Relaxed structures from a DFT study of an O vacancy holding one H in amorphous In-Ga-Zn oxide (In:Ga:Zn = 2:1:3)

They can include metastable forms and reference structures, such as a clean host or a free molecule. Learned potentials proposed many of the starting structures, and made any amorphous part.

A periodic cell (Ga12In24O90Zn36), relaxed in r2SCAN:
162
Lattice="12.5601 0 0 0 12.5601 0 0 0 12.5601" pbc="T T T"
O 0.06 1.42 0.206
In 8.618 2.672 0.349
O 0.907 11.035 0.29
O 5.511 2.148 0.438
Zn 10.774 5.117 0.41
In 9.197 9.784 0.43
O 8.856 4.912 0.494
Zn 3.157 7.911 0.538
Ga 6.094 0.422 0.647
O 7.818 0.763 1.059
In 3.378 2.169 1.058
Zn 12.264 7.931 1.068
O 10.264 11.693 1.05
O 7.127 9.939 1.161
O 10.298 1.797 1.336
O 3.617 5.922 1.298
In 3.113 11.181 1.302
O 6.761 6.585 1.403
O 1.494 3.324 1.465
O 11.9 6.056 1.566
In 1.558 5.511 1.746
O 1.569 7.676 1.718
Zn 12.155 11.232 1.757
O 5.219 11.852 1.783
Ga 9.172 0.261 2.201
Ga 7.788 5.218 2.197
Zn 7.458 8.202 2.246
In 12.409 2.152 2.255
O 7.957 3.343 2.34
O 9.335 8.804 2.271
Zn 5.078 6.166 2.441
O 12.198 9.388 2.439
O 2.59 0.159 2.62
O 3.41 9.643 2.785
Ga 6.434 10.852 2.846
O 12.241 0.175 2.942
O 4.352 2.377 2.945
Zn 6.169 3.072 3.227
Zn 10.944 5.725 3.232
O 9.01 6.118 3.195
O 8.09 11.605 3.315
O 11.397 3.761 3.369
In 1.541 9.032 3.446
Ga 10.715 8.926 3.462
O 6.23 5.012 3.591
Zn 4.196 0.453 3.655
Zn 9.498 3.087 3.694
O 6.499 9.183 3.747
O 9.488 1.109 3.854
Zn 2.952 3.302 3.941
O 1.791 4.936 3.853
O 1.264 2.204 4.086
O 4.336 6.937 4.132
Zn 4.563 8.912 4.147
O 11.128 7.346 4.315
Zn 10.886 12.384 4.312
In 1.341 0.079 4.413
O 5.602 11.929 4.365
O 10.612 10.443 4.527
O 1.091 10.617 4.651
Zn 2.615 6.326 4.849
Zn 8.722 10.297 4.759
O 7.02 2.447 4.871
In 7.41 0.367 5.062
In 0.26 3.748 5.061
In 8.685 6.428 5.197
O 9.314 4.309 5.31
O 1.678 7.934 5.3
O 4.114 3.652 5.538
In 5.291 5.564 5.483
O 3.134 0.381 5.59
O 8.749 8.53 5.667
Zn 12.381 7.453 5.784
O 12.048 12.48 5.857
Zn 12.289 10.513 6.017
O 4.656 9.399 6.084
O 12.42 5.551 6.219
O 7.58 11.047 6.165
Zn 4.785 11.785 6.198
Zn 5.653 2.736 6.302
Zn 8.384 2.852 6.254
O 6.837 6.728 6.266
In 6.736 8.958 6.317
O 11.529 2.783 6.45
Zn 3.02 2.14 6.5
O 8.851 0.976 6.574
O 5.887 0.926 6.73
Zn 10.745 1.039 6.72
O 3.425 6.25 6.793
O 1.527 3.391 6.863
O 11.682 8.878 6.933
In 10.63 4.559 7.094
O 9.472 6.312 7.227
In 2.994 8.454 7.153
Zn 9.873 8.283 7.286
O 5.953 4.436 7.455
O 1.72 10.108 7.572
In 1.412 5.335 7.729
Zn 8.291 11.951 7.724
O 8.754 3.621 8.026
Zn 4.29 4.929 8.166
O 4.636 11.621 8.208
In 2.455 11.981 8.189
O 3.015 1.466 8.279
In 0.318 2.33 8.317
In 7.742 5.51 8.269
O 7.102 9.378 8.334
O 0.485 0.185 8.431
O 10.082 11.444 8.444
O 1.325 7.275 8.541
Zn 0.349 9.009 8.474
Zn 5.659 0.787 8.615
O 10.806 1.579 8.811
O 12.035 4.389 8.77
Zn 5.392 10.048 8.954
O 3.883 8.758 9.072
O 7.575 0.464 9.198
O 2.804 4.643 9.228
O 9.464 8.457 9.222
Ga 11.45 12.439 9.249
In 8.87 2.139 9.542
O 6.745 6.736 9.665
Ga 10.056 10.129 9.697
Zn 3.087 2.706 9.828
O 11.889 9.912 9.822
Ga 7.627 8.486 9.949
O 4.972 1.854 10.122
O 9.197 5.439 10.079
Ga 10.996 4.965 10.2
Zn 4.941 7.495 10.197
O 1.163 2.123 10.298
O 2.684 11.613 10.294
In 1.404 6.803 10.624
Zn 3.009 9.666 10.646
O 11.783 6.559 10.698
O 6.028 9.138 10.701
Zn 4.288 0.105 10.904
Zn 10.242 7.583 10.939
O 8.87 10.553 11.04
Zn 7.932 12.251 10.97
O 7.635 3.044 11.065
O 11.769 12.135 11.057
O 3.487 6.972 11.294
O 1.382 8.783 11.267
O 9.397 1.09 11.367
Ga 5.781 3.002 11.35
In 1.273 0.217 11.459
O 5.694 4.83 11.549
O 11.29 3.835 11.649
In 7.584 5.824 11.59
O 8.448 7.837 11.647
Ga 12.553 9.953 11.571
O 6.04 12.009 11.613
O 3.21 3.289 11.817
In 0.851 3.397 11.909
Zn 3.771 5.162 12.022
O 1.362 5.394 12.138
O 11.152 8.95 12.344
Ga 10.882 0.648 12.407
Zn 5.79 10.046 12.354
O 3.153 0.398 12.512
O 3.841 9.707 12.505

A periodic cell (Ga12HIn24O89Zn36, charge +1), relaxed in r2SCAN:
162
Lattice="12.5601 0 0 0 12.5601 0 0 0 12.5601" pbc="T T T"
O 3.097 0.672 0.092
O 0.011 1.418 0.161
Zn 2.86 8.393 0.231
O 0.889 11.081 0.245
O 3.804 10.024 0.256
O 5.613 2.322 0.444
In 8.667 2.702 0.35
Zn 10.834 5.14 0.444
In 9.208 9.771 0.403
O 8.914 4.945 0.533
Ga 6.101 0.559 0.664
O 7.841 0.808 1.04
In 3.525 2.635 1.008
Zn 12.34 7.899 1.082
O 10.26 11.681 1.053
O 7.123 9.966 1.157
O 10.316 1.782 1.329
O 1.411 3.308 1.428
O 6.729 6.513 1.443
In 2.946 11.505 1.435
O 3.723 4.913 1.507
O 11.978 6.06 1.606
O 1.762 7.669 1.742
Zn 12.155 11.218 1.721
In 1.628 5.468 1.761
O 5.278 12.007 1.855
Ga 9.15 0.272 2.196
In 12.388 2.113 2.218
Ga 7.85 5.213 2.233
Zn 7.442 8.181 2.164
O 9.339 8.777 2.227
O 7.989 3.342 2.353
Zn 5.075 5.908 2.421
O 12.267 9.376 2.42
Ga 6.437 10.839 2.812
O 12.361 0.127 2.95
O 4.37 2.25 2.951
O 9.062 6.131 3.237
Zn 6.203 3.041 3.264
Zn 10.994 5.706 3.273
O 3.499 9.708 3.313
O 8.038 11.65 3.343
Zn 4.207 0.341 3.401
O 11.425 3.732 3.381
Ga 10.731 8.895 3.388
In 1.512 8.948 3.529
Zn 9.522 3.069 3.7
O 6.332 4.971 3.708
O 6.596 9.172 3.706
O 9.532 1.108 3.831
Zn 2.998 3.261 3.934
O 1.784 4.867 3.874
H 3.444 10.469 3.913
O 1.351 2.1 4.089
O 4.316 6.767 4.051
O 11.297 7.377 4.229
Zn 10.868 12.354 4.224
Zn 4.823 8.612 4.297
O 10.524 10.41 4.447
O 5.465 11.847 4.414
In 1.278 0.025 4.615
Zn 8.602 10.168 4.677
O 1.063 10.53 4.77
O 6.995 2.374 4.897
Zn 2.603 6.249 4.879
In 0.291 3.671 5.048
In 7.33 0.296 5.106
In 8.576 6.36 5.22
O 9.277 4.266 5.308
O 1.723 7.882 5.374
O 4.125 3.571 5.536
In 5.282 5.49 5.537
O 8.739 8.466 5.71
Zn 12.398 7.407 5.797
O 11.962 12.425 5.826
Zn 12.023 10.45 5.896
O 2.906 0.199 5.985
O 12.404 5.505 6.188
O 4.742 9.235 6.167
O 7.561 10.975 6.165
Zn 8.364 2.801 6.261
Zn 4.782 11.747 6.256
Zn 5.666 2.698 6.371
O 11.519 2.742 6.421
O 6.794 6.701 6.359
Zn 3.038 2.153 6.543
O 8.802 0.921 6.578
In 6.803 8.931 6.554
Zn 10.685 1.014 6.691
O 5.856 0.873 6.755
O 3.458 6.173 6.772
O 1.517 3.359 6.89
O 11.669 8.842 6.916
In 10.601 4.522 7.055
O 9.451 6.266 7.22
In 3.066 8.351 7.204
Zn 9.875 8.203 7.321
O 5.913 4.402 7.53
In 1.365 5.317 7.715
Zn 8.253 11.878 7.756
O 8.735 3.607 8.028
O 1.952 10.027 8.032
In 2.501 12.13 8.124
Zn 4.267 4.955 8.248
O 4.644 11.565 8.248
O 3.269 1.57 8.337
In 0.233 2.364 8.323
In 7.739 5.503 8.328
O 0.509 0.231 8.359
Zn 0.328 8.976 8.422
O 10.121 11.419 8.39
O 1.367 7.276 8.504
O 7.204 9.554 8.498
Zn 5.584 0.79 8.656
O 12.002 4.399 8.736
O 10.785 1.555 8.784
O 4.028 8.608 9.088
Zn 5.416 10.067 9.109
O 7.553 0.44 9.204
O 9.506 8.439 9.249
Ga 11.482 12.428 9.195
O 2.731 4.797 9.281
In 8.857 2.102 9.525
O 6.821 6.821 9.716
Ga 10.085 10.131 9.667
Zn 3.103 2.773 9.825
O 11.916 9.87 9.812
Zn 2.72 9.795 9.987
O 9.236 5.494 10.084
Ga 7.687 8.575 10.079
O 5.049 1.879 10.205
Ga 11.021 5.01 10.188
O 1.148 2.171 10.257
O 2.702 11.761 10.305
Zn 5.019 7.504 10.373
O 11.874 6.591 10.617
In 1.51 6.76 10.582
O 6.047 9.173 10.835
Zn 10.333 7.609 10.944
Zn 4.253 0.211 11.044
O 8.862 10.525 11.004
O 11.77 12.123 11.002
Zn 7.898 12.235 10.979
O 7.737 3.147 11.053
O 1.503 8.823 11.23
Ga 5.891 3.083 11.303
O 9.377 1.071 11.357
In 1.271 0.293 11.454
O 5.735 4.909 11.473
O 3.544 7.035 11.503
Ga 0.03 9.967 11.543
O 11.311 3.891 11.644
In 7.664 5.84 11.597
O 3.172 3.417 11.677
O 8.537 7.863 11.724
O 6.018 12.084 11.675
In 0.854 3.442 11.884
Zn 3.841 5.223 12.064
O 1.375 5.462 12.182
Ga 10.867 0.621 12.368
O 11.236 8.94 12.357
Zn 5.68 10.161 12.432

A periodic cell (Ga12HIn24O89Zn36, charge +1), relaxed in HSE06:
162
Lattice="12.5601 0 0 0 12.5601 0 0 0 12.5601" pbc="T T T"
O 3.085 0.675 0.088
O 0.013 1.417 0.168
Zn 2.866 8.39 0.242
O 0.883 11.084 0.235
O 3.814 10.022 0.274
O 5.6 2.306 0.439
In 8.67 2.711 0.353
Zn 10.838 5.136 0.435
In 9.217 9.783 0.408
O 8.912 4.953 0.521
Ga 6.114 0.556 0.658
O 7.849 0.825 1.034
In 3.521 2.631 1.004
Zn 12.345 7.893 1.097
O 7.14 9.979 1.15
O 10.262 11.699 1.061
O 10.321 1.808 1.308
O 1.409 3.301 1.431
In 2.941 11.51 1.42
O 3.715 4.916 1.511
O 6.725 6.523 1.484
O 11.979 6.051 1.602
Zn 12.163 11.227 1.722
In 1.629 5.461 1.759
O 1.76 7.66 1.754
O 5.307 12.012 1.857
Ga 9.151 0.289 2.191
In 12.388 2.115 2.219
Ga 7.855 5.224 2.227
Zn 7.441 8.198 2.162
O 9.348 8.777 2.214
O 7.994 3.36 2.342
Zn 5.074 5.9 2.434
O 12.273 9.379 2.422
Ga 6.455 10.849 2.804
O 12.379 0.14 2.947
O 4.362 2.257 2.939
Zn 6.212 3.039 3.264
Zn 11.007 5.709 3.273
O 9.069 6.112 3.252
O 3.49 9.676 3.32
Zn 4.212 0.339 3.37
O 11.446 3.727 3.388
Ga 10.734 8.897 3.38
O 8.034 11.678 3.355
In 1.51 8.952 3.532
Zn 9.536 3.075 3.688
O 6.322 4.955 3.72
O 6.591 9.193 3.698
O 9.576 1.118 3.8
Zn 2.995 3.264 3.934
O 1.776 4.871 3.872
H 3.444 10.467 3.872
O 1.356 2.099 4.121
O 4.323 6.758 4.064
O 11.306 7.386 4.22
Zn 10.88 12.347 4.214
Zn 4.824 8.612 4.301
O 10.516 10.405 4.437
O 5.452 11.866 4.428
In 1.268 0.026 4.624
Zn 8.6 10.174 4.691
O 1.053 10.539 4.749
O 6.998 2.349 4.889
Zn 2.603 6.253 4.878
In 7.303 0.281 5.12
In 0.295 3.67 5.058
In 8.578 6.348 5.221
O 9.283 4.26 5.311
O 1.72 7.887 5.369
O 4.107 3.572 5.55
In 5.284 5.493 5.53
O 8.731 8.453 5.708
Zn 12.401 7.401 5.79
O 11.96 12.418 5.821
Zn 12.02 10.442 5.881
O 2.871 0.198 6.008
Zn 8.379 2.783 6.246
O 12.408 5.5 6.197
O 4.756 9.16 6.186
O 7.562 10.969 6.177
Zn 5.664 2.709 6.344
O 6.806 6.683 6.338
Zn 4.744 11.827 6.263
O 11.52 2.754 6.426
O 8.82 0.902 6.535
In 6.807 8.916 6.546
Zn 3.008 2.157 6.563
Zn 10.704 1.022 6.691
O 5.862 0.894 6.77
O 3.444 6.179 6.771
O 1.495 3.365 6.913
O 11.671 8.835 6.916
In 10.597 4.518 7.052
O 9.446 6.253 7.214
In 3.067 8.345 7.213
Zn 9.874 8.194 7.32
O 5.916 4.409 7.508
In 1.349 5.316 7.735
Zn 8.283 11.906 7.742
O 8.723 3.592 8.02
O 1.95 10.021 8.032
In 2.486 12.136 8.144
Zn 4.255 4.956 8.205
O 3.26 1.561 8.348
In 0.223 2.376 8.34
In 7.733 5.486 8.301
O 4.632 11.57 8.253
O 0.499 0.251 8.359
Zn 0.323 8.973 8.426
O 10.128 11.427 8.413
O 1.36 7.26 8.535
O 7.19 9.499 8.487
Zn 5.59 0.787 8.667
O 11.987 4.404 8.731
O 10.778 1.568 8.783
O 4.016 8.612 9.092
Zn 5.416 10.048 9.074
O 7.571 0.454 9.199
O 9.506 8.454 9.249
Ga 11.479 12.45 9.204
O 2.735 4.777 9.261
In 8.858 2.114 9.533
O 6.818 6.786 9.698
Ga 10.085 10.139 9.682
Zn 3.091 2.78 9.827
O 11.911 9.861 9.831
Zn 2.704 9.796 9.984
O 9.232 5.457 10.06
Ga 7.677 8.53 10.062
O 5.048 1.887 10.207
Ga 11.02 5.011 10.187
O 1.136 2.178 10.268
O 2.684 11.766 10.311
Zn 5.011 7.517 10.38
O 11.863 6.585 10.64
In 1.499 6.765 10.605
O 6.057 9.163 10.826
Zn 10.34 7.635 10.943
O 8.89 10.543 11.03
O 11.774 12.144 10.999
Zn 7.91 12.242 10.972
Zn 4.244 0.223 11.051
O 7.736 3.134 11.066
O 1.501 8.818 11.241
Ga 5.891 3.078 11.313
O 9.385 1.084 11.35
In 1.262 0.299 11.459
O 5.758 4.901 11.493
O 3.536 7.027 11.505
O 11.328 3.897 11.636
In 7.688 5.811 11.558
Ga 0.031 9.959 11.553
O 3.169 3.418 11.688
O 8.53 7.84 11.699
O 6.021 12.091 11.67
In 0.858 3.442 11.893
Zn 3.857 5.22 12.073
O 1.369 5.455 12.184
Ga 10.867 0.635 12.367
O 11.236 8.941 12.368
Zn 5.691 10.163 12.418

A periodic cell (Ga12HIn24O89Zn36, charge +1), relaxed in r2SCAN:
162
Lattice="12.5601 0 0 0 12.5601 0 0 0 12.5601" pbc="T T T"
O 3.109 0.592 0.128
O 12.547 1.375 0.202
In 8.625 2.673 0.34
O 0.91 11.037 0.284
O 5.582 2.274 0.39
Zn 10.757 5.124 0.445
Zn 2.905 8.28 0.352
In 9.189 9.734 0.405
O 8.843 4.911 0.513
Ga 6.062 0.519 0.654
O 7.812 0.755 1.011
In 3.508 2.595 1.006
Zn 12.324 7.876 1.077
O 10.258 11.657 1.073
O 7.104 9.943 1.169
O 10.28 1.758 1.341
O 1.392 3.279 1.403
O 6.686 6.534 1.422
In 3.031 11.327 1.429
O 3.7 4.893 1.484
O 11.928 6.037 1.589
In 1.599 5.417 1.739
O 1.702 7.576 1.704
Zn 12.136 11.172 1.724
O 5.227 11.934 1.821
Ga 9.127 0.26 2.188
In 12.378 2.095 2.234
Ga 7.756 5.186 2.221
Zn 7.411 8.169 2.215
O 7.947 3.31 2.341
O 9.315 8.794 2.265
Zn 5.008 5.96 2.39
O 12.287 9.337 2.501
Ga 6.42 10.84 2.835
O 4.348 2.208 2.946
O 3.408 9.678 2.865
O 12.399 0.075 2.962
Zn 10.936 5.682 3.24
O 9 6.099 3.187
Zn 6.159 3.009 3.265
O 8.036 11.641 3.329
Zn 4.126 0.285 3.432
O 11.409 3.72 3.364
Ga 10.713 8.876 3.425
In 1.597 8.933 3.462
O 6.247 4.946 3.628
Zn 9.493 3.077 3.68
O 6.529 9.179 3.742
O 9.501 1.108 3.83
Zn 3.004 3.27 3.928
O 1.793 4.879 3.859
O 4.309 6.864 4.022
O 1.322 2.134 4.055
Zn 4.612 8.829 4.149
Zn 10.872 12.404 4.208
O 11.106 7.321 4.311
O 10.56 10.44 4.443
O 5.503 11.895 4.396
In 1.32 0.07 4.583
Zn 8.639 10.23 4.674
O 7.024 2.414 4.901
Zn 2.622 6.27 4.857
O 1.092 10.494 4.929
In 0.29 3.721 5.031
In 7.337 0.334 5.106
In 8.693 6.413 5.196
O 9.33 4.287 5.301
O 1.677 7.879 5.289
O 4.144 3.603 5.519
In 5.301 5.561 5.473
O 8.763 8.519 5.685
Zn 12.374 7.44 5.763
H 1.583 10.298 5.777
O 11.976 12.456 5.801
O 2.923 0.22 5.961
Zn 11.836 10.538 6.03
O 4.691 9.284 6.1
Zn 8.404 2.828 6.249
O 12.394 5.545 6.196
O 7.579 11.017 6.154
Zn 4.759 11.778 6.222
O 6.848 6.71 6.278
Zn 5.702 2.765 6.369
O 11.575 2.755 6.432
In 6.765 8.939 6.389
Zn 3.074 2.181 6.527
O 8.833 0.941 6.579
Zn 10.721 1.059 6.716
O 5.821 0.93 6.75
O 1.552 3.441 6.816
O 3.499 6.242 6.758
O 11.656 8.86 6.926
In 10.635 4.524 7.078
O 9.475 6.283 7.225
In 3.101 8.368 7.246
Zn 9.857 8.229 7.326
O 5.93 4.445 7.506
O 1.864 10.087 7.496
In 1.342 5.348 7.726
Zn 8.332 11.874 7.728
O 8.758 3.617 8.022
In 2.481 12.059 8.137
Zn 4.267 4.974 8.199
O 4.642 11.614 8.234
O 0.477 0.159 8.338
O 2.898 1.603 8.325
In 0.392 2.312 8.284
In 7.745 5.514 8.287
Zn 0.419 9.063 8.376
O 7.15 9.448 8.384
O 10.169 11.396 8.39
O 1.402 7.321 8.506
Zn 5.721 0.735 8.651
O 12.05 4.379 8.749
O 10.82 1.577 8.786
Zn 5.428 10.077 9.021
O 7.62 0.41 9.197
O 9.498 8.463 9.247
O 3.924 8.755 9.181
Ga 11.48 12.462 9.235
O 2.745 4.795 9.252
In 8.894 2.11 9.52
O 6.795 6.8 9.689
Ga 10.137 10.128 9.7
Zn 3.065 2.78 9.82
O 11.965 9.816 9.818
Ga 7.681 8.542 9.997
O 5.006 1.867 10.096
O 9.24 5.495 10.078
Ga 11.032 4.995 10.181
O 1.092 2.119 10.309
Zn 5.007 7.536 10.343
O 2.679 11.747 10.301
O 11.867 6.587 10.611
In 1.499 6.787 10.587
Zn 3.026 9.831 10.6
O 6.081 9.188 10.767
Zn 10.305 7.572 10.928
Zn 4.235 0.24 11.018
O 7.704 3.083 11.022
O 8.907 10.546 11.02
O 11.767 12.077 11.028
Zn 7.925 12.239 11.001
Ga 5.854 3.046 11.251
O 1.492 8.774 11.345
O 9.396 1.07 11.356
O 5.72 4.871 11.443
In 1.271 0.267 11.513
O 3.573 7.025 11.505
In 7.629 5.835 11.578
Ga 0.035 9.933 11.563
O 6.01 12.081 11.635
O 3.182 3.367 11.666
O 11.276 3.883 11.651
O 8.517 7.856 11.694
In 0.81 3.427 11.878
Zn 3.824 5.189 12.037
O 1.39 5.427 12.142
Ga 10.855 0.589 12.392
O 11.221 8.934 12.385
Zn 5.753 10.148 12.381
O 3.797 9.969 12.503

A periodic cell (Ga12HIn24O89Zn36, charge +1), relaxed in HSE06:
162
Lattice="12.5601 0 0 0 12.5601 0 0 0 12.5601" pbc="T T T"
O 3.098 0.598 0.135
O 12.556 1.389 0.18
In 8.647 2.689 0.349
O 0.9 11.048 0.263
O 5.582 2.272 0.431
Zn 10.78 5.119 0.429
Zn 2.908 8.285 0.372
In 9.191 9.755 0.405
O 8.86 4.931 0.507
Ga 6.085 0.521 0.664
O 7.824 0.792 1.029
In 3.502 2.592 1.009
Zn 12.323 7.873 1.08
O 10.263 11.68 1.068
O 7.12 9.958 1.164
O 10.302 1.782 1.313
O 1.385 3.277 1.405
O 3.685 4.892 1.49
O 6.69 6.543 1.463
In 3.034 11.331 1.454
O 11.932 6.031 1.591
In 1.593 5.407 1.742
O 1.693 7.559 1.708
Zn 12.144 11.183 1.711
O 5.25 11.938 1.824
Ga 9.14 0.275 2.182
In 12.379 2.1 2.225
Ga 7.775 5.205 2.217
Zn 7.414 8.192 2.21
O 9.329 8.799 2.246
O 7.969 3.337 2.33
Zn 5.014 5.938 2.396
O 12.294 9.345 2.496
O 3.399 9.625 2.843
Ga 6.432 10.852 2.839
O 12.416 0.091 2.946
O 4.341 2.223 2.945
Zn 6.178 3.008 3.242
Zn 10.952 5.682 3.247
O 9.013 6.093 3.206
O 8.039 11.664 3.341
Zn 4.129 0.29 3.407
O 11.428 3.713 3.38
Ga 10.718 8.873 3.413
In 1.591 8.927 3.454
O 6.249 4.931 3.639
Zn 9.507 3.082 3.679
O 6.519 9.195 3.731
O 9.558 1.114 3.797
Zn 2.998 3.269 3.938
O 1.772 4.87 3.867
O 4.303 6.83 4.028
O 1.319 2.132 4.085
Zn 4.608 8.802 4.142
Zn 10.898 12.388 4.194
O 11.133 7.33 4.296
O 10.562 10.428 4.434
O 5.497 11.906 4.399
In 1.334 0.062 4.558
Zn 8.646 10.241 4.693
O 7.032 2.39 4.877
Zn 2.607 6.269 4.854
O 1.107 10.492 4.923
In 7.321 0.32 5.113
In 0.291 3.699 5.055
In 8.664 6.404 5.194
O 9.317 4.29 5.306
O 1.667 7.882 5.269
In 5.296 5.556 5.46
O 4.102 3.61 5.554
O 8.748 8.506 5.671
Zn 12.378 7.422 5.762
H 1.597 10.298 5.762
O 11.989 12.443 5.792
O 2.883 0.215 5.978
Zn 11.857 10.517 6.004
O 4.689 9.195 6.098
Zn 8.402 2.817 6.245
O 12.421 5.524 6.212
O 6.836 6.705 6.246
O 7.581 11.008 6.166
Zn 4.741 11.847 6.22
Zn 5.681 2.752 6.309
O 11.535 2.775 6.435
In 6.756 8.927 6.371
O 8.846 0.931 6.533
Zn 3.022 2.158 6.577
O 5.855 0.934 6.744
Zn 10.731 1.048 6.69
O 3.454 6.237 6.764
O 1.508 3.378 6.904
O 11.653 8.847 6.925
In 10.616 4.545 7.063
O 9.449 6.28 7.216
Zn 9.843 8.23 7.317
In 3.098 8.366 7.26
O 5.947 4.445 7.461
O 1.86 10.078 7.514
In 1.359 5.334 7.744
Zn 8.322 11.928 7.723
O 8.747 3.607 8.023
Zn 4.269 4.949 8.141
In 2.488 12.063 8.148
O 4.639 11.58 8.205
O 0.503 0.228 8.34
In 0.255 2.367 8.33
In 7.734 5.495 8.272
O 3.215 1.52 8.351
Zn 0.409 9.045 8.382
O 7.124 9.371 8.365
O 10.167 11.414 8.398
O 1.384 7.291 8.547
Zn 5.597 0.784 8.638
O 12.005 4.41 8.743
O 10.793 1.567 8.786
Zn 5.424 10.047 8.989
O 7.584 0.446 9.183
O 2.774 4.747 9.223
O 9.49 8.483 9.243
O 3.906 8.75 9.191
Ga 11.499 12.46 9.217
In 8.867 2.115 9.526
O 6.783 6.76 9.681
Ga 10.123 10.146 9.7
Zn 3.081 2.764 9.809
O 11.951 9.83 9.82
Ga 7.662 8.496 9.979
O 9.227 5.481 10.06
O 5.049 1.877 10.18
Ga 11.016 5.011 10.19
O 1.12 2.139 10.274
O 2.68 11.759 10.307
Zn 4.992 7.542 10.356
In 1.472 6.805 10.622
Zn 3.017 9.84 10.618
O 11.845 6.588 10.662
O 6.084 9.179 10.759
Zn 10.301 7.612 10.929
O 8.928 10.573 11.038
O 11.781 12.107 11.009
Zn 7.914 12.248 10.969
Zn 4.238 0.259 11.053
O 7.724 3.107 11.053
O 9.39 1.08 11.348
Ga 5.88 3.059 11.309
O 1.478 8.782 11.355
In 1.277 0.274 11.514
O 5.741 4.876 11.498
O 3.555 7.023 11.514
O 11.304 3.885 11.633
In 7.654 5.814 11.553
Ga 0.025 9.942 11.561
O 3.163 3.361 11.681
O 8.5 7.845 11.671
O 6.02 12.084 11.655
In 0.833 3.422 11.871
Zn 3.819 5.184 12.043
O 1.384 5.421 12.141
Ga 10.859 0.608 12.37
O 11.215 8.948 12.387
Zn 5.76 10.152 12.372
O 3.796 9.979 12.52

A periodic cell (Ga12HIn24O89Zn36, charge +1), relaxed in r2SCAN:
162
Lattice="12.5601 0 0 0 12.5601 0 0 0 12.5601" pbc="T T T"
O 3.027 0.684 0.085
O 12.476 1.429 0.158
O 0.854 11.139 0.224
In 8.468 2.637 0.339
Zn 10.641 5.116 0.44
In 9.186 9.746 0.445
O 5.607 2.284 0.471
O 8.757 4.878 0.508
Zn 2.876 8.415 0.458
Ga 5.993 0.501 0.691
In 3.099 11.357 0.936
O 7.749 0.7 1.048
In 3.513 2.638 1.008
O 10.244 11.661 1.068
Zn 12.366 7.867 1.169
O 7.079 9.98 1.161
O 10.201 1.764 1.339
O 1.395 3.253 1.358
O 3.695 4.849 1.538
O 11.887 5.991 1.52
O 6.628 6.554 1.476
In 1.579 5.39 1.727
O 1.661 7.468 1.79
Zn 12.141 11.155 1.763
O 5.066 11.94 1.823
O 2.939 9.713 2.036
Ga 9.103 0.242 2.183
In 12.316 2.107 2.219
Ga 7.698 5.186 2.217
Zn 7.347 8.193 2.193
O 7.895 3.299 2.348
O 9.265 8.785 2.291
Zn 4.977 5.983 2.424
O 12.259 9.33 2.519
Ga 6.317 10.872 2.815
O 12.296 0.115 2.95
O 4.27 2.173 2.988
Zn 6.11 3.004 3.25
Zn 10.921 5.689 3.184
O 8.984 6.047 3.172
O 11.367 3.725 3.344
O 7.996 11.601 3.307
Ga 10.692 8.883 3.431
O 6.207 4.922 3.633
In 1.696 9.144 3.563
Zn 9.455 3.071 3.653
O 6.469 9.194 3.7
O 9.437 1.083 3.845
Zn 2.946 3.31 3.913
O 1.765 4.9 3.872
O 1.226 2.164 3.989
Zn 4.245 0.575 4.095
O 4.335 6.879 4.075
Zn 10.777 12.312 4.226
O 11.028 7.298 4.323
Zn 4.668 8.81 4.359
H 3.416 9.775 4.415
O 5.554 11.835 4.413
O 10.44 10.397 4.487
Zn 8.484 10.127 4.637
In 1.066 0.165 4.727
O 0.963 10.675 4.739
Zn 2.595 6.337 4.82
O 6.96 2.38 4.885
In 7.411 0.32 5.048
In 0.249 3.754 5.014
In 8.772 6.396 5.182
O 9.314 4.249 5.301
O 1.656 7.916 5.342
O 4.14 3.6 5.484
In 5.292 5.518 5.486
O 2.958 0.484 5.558
Zn 12.369 7.43 5.719
O 8.777 8.487 5.743
Zn 11.988 10.451 5.91
O 11.823 12.441 5.867
Zn 8.337 2.817 6.227
O 12.368 5.542 6.197
O 7.438 10.972 6.182
O 6.906 6.601 6.307
Zn 5.654 2.691 6.381
O 11.573 2.736 6.421
O 4.902 9.237 6.369
Zn 5.254 11.364 6.362
Zn 3.034 2.246 6.492
O 8.756 0.916 6.593
In 6.901 8.762 6.639
O 5.791 0.841 6.703
Zn 10.622 1.096 6.737
O 1.52 3.462 6.809
O 3.484 6.242 6.753
O 11.71 8.845 6.935
In 10.62 4.488 7.082
O 9.513 6.265 7.224
In 3.087 8.374 7.255
Zn 9.953 8.188 7.368
O 5.897 4.385 7.486
In 1.338 5.372 7.721
Zn 8.285 11.802 7.749
O 1.944 10.067 7.81
O 8.723 3.583 7.988
O 2.892 1.556 8.245
Zn 4.261 4.982 8.191
In 7.733 5.475 8.23
In 2.525 12.045 8.155
In 0.361 2.334 8.274
O 4.691 11.554 8.303
O 0.487 0.198 8.372
Zn 0.399 9.047 8.433
O 10.128 11.381 8.4
O 7.303 9.571 8.505
Zn 5.739 0.732 8.61
O 1.394 7.304 8.563
O 12.046 4.376 8.747
O 10.769 1.611 8.787
Zn 5.464 9.991 9.105
O 7.613 0.395 9.194
O 2.743 4.758 9.23
O 4.001 8.622 9.17
Ga 11.429 12.478 9.173
O 9.586 8.43 9.292
In 8.811 2.141 9.549
O 6.843 6.806 9.6
Ga 10.124 10.141 9.729
Zn 3.083 2.785 9.778
O 11.956 9.856 9.866
O 4.996 1.831 10.034
O 9.22 5.401 10.011
Ga 7.766 8.491 10.039
Ga 11.013 5.014 10.156
O 1.17 2.212 10.307
O 2.639 11.79 10.305
Zn 5.032 7.463 10.436
Zn 2.969 9.777 10.399
In 1.529 6.783 10.641
O 11.892 6.556 10.662
O 6.158 9.074 10.788
Zn 4.242 0.218 10.914
O 7.55 3.092 11.023
Zn 10.402 7.625 11.027
Zn 7.886 12.233 11.002
O 11.681 12.176 10.98
O 8.896 10.539 11.059
Ga 5.64 3.111 11.288
In 1.167 0.315 11.401
O 9.298 1.105 11.382
O 5.724 4.991 11.429
O 1.491 8.784 11.373
In 7.663 5.768 11.484
O 3.604 3.37 11.602
O 11.175 3.886 11.628
O 3.547 7.084 11.61
Ga 0.041 9.918 11.597
O 5.982 12.108 11.641
O 8.575 7.79 11.713
In 0.64 3.415 11.891
O 1.498 5.297 12.089
Zn 3.828 5.258 12.099
O 3.902 10.013 12.124
Zn 5.812 10.136 12.314
Ga 10.782 0.612 12.382
O 11.236 8.933 12.438
